Relaxed crystal structures

GaAl7O12 (R-3), relaxed in r2SCAN:
{"group": "R-3", "cell": {"a": 9.575, "c": 13.056}, "sites": [["Ga", "6c", 0, 0, 0.1435], ["Al", "6c", 0, 0, 0.3511], ["Al", "18f", 0.0017, 0.5011, 0.1475], ["Al", "18f", 0.0024, 0.5004, 0.3514], ["O", "18f", 0.0005, 0.347, 0.7513], ["O", "18f", 0.0025, 0.1565, 0.2523], ["O", "18f", 0.0138, 0.179, 0.5833], ["O", "18f", 0.0139, 0.8276, 0.0815]]}

CuGaAl4Se8 (P-42m), relaxed in r2SCAN:
{"group": "P-42m", "cell": {"a": 5.458, "c": 11.204}, "sites": [["Cu", "1a", 0, 0, 0], ["Ga", "1b", 0.5, 0.5, 0.5], ["Al", "4m", 0, 0.5, 0.246], ["Se", "4n", 0.2366, 0.2366, 0.382], ["Se", "4n", 0.2573, 0.2573, 0.876]]}

CuGaAl4Se8 (P-4), relaxed in r2SCAN:
{"group": "P-4", "cell": {"a": 5.54, "c": 10.842}, "sites": [["Cu", "1a", 0, 0, 0], ["Ga", "1d", 0.5, 0.5, 0.5], ["Al", "1b", 0, 0, 0.5], ["Al", "1c", 0.5, 0.5, 0], ["Al", "2g", 0, 0.5, 0.233], ["Se", "4h", 0.2641, 0.2397, 0.1303], ["Se", "4h", 0.7588, 0.7461, 0.6325]]}

GaAl2P3 (Cc), relaxed in r2SCAN:
{"group": "Cc", "cell": {"a": 6.702, "b": 11.606, "c": 6.701, "beta": 109.48}, "sites": [["Ga", "4a", 0, 0.083, 0], ["Al", "4a", 0.0002, 0.2499, 0.5001], ["Al", "4a", 0.4996, 0.0834, 0.5], ["P", "4a", 0.3749, 0.4168, 0.1252], ["P", "4a", 0.3752, 0.2503, 0.6251], ["P", "4a", 0.3749, 0.0834, 0.125]]}
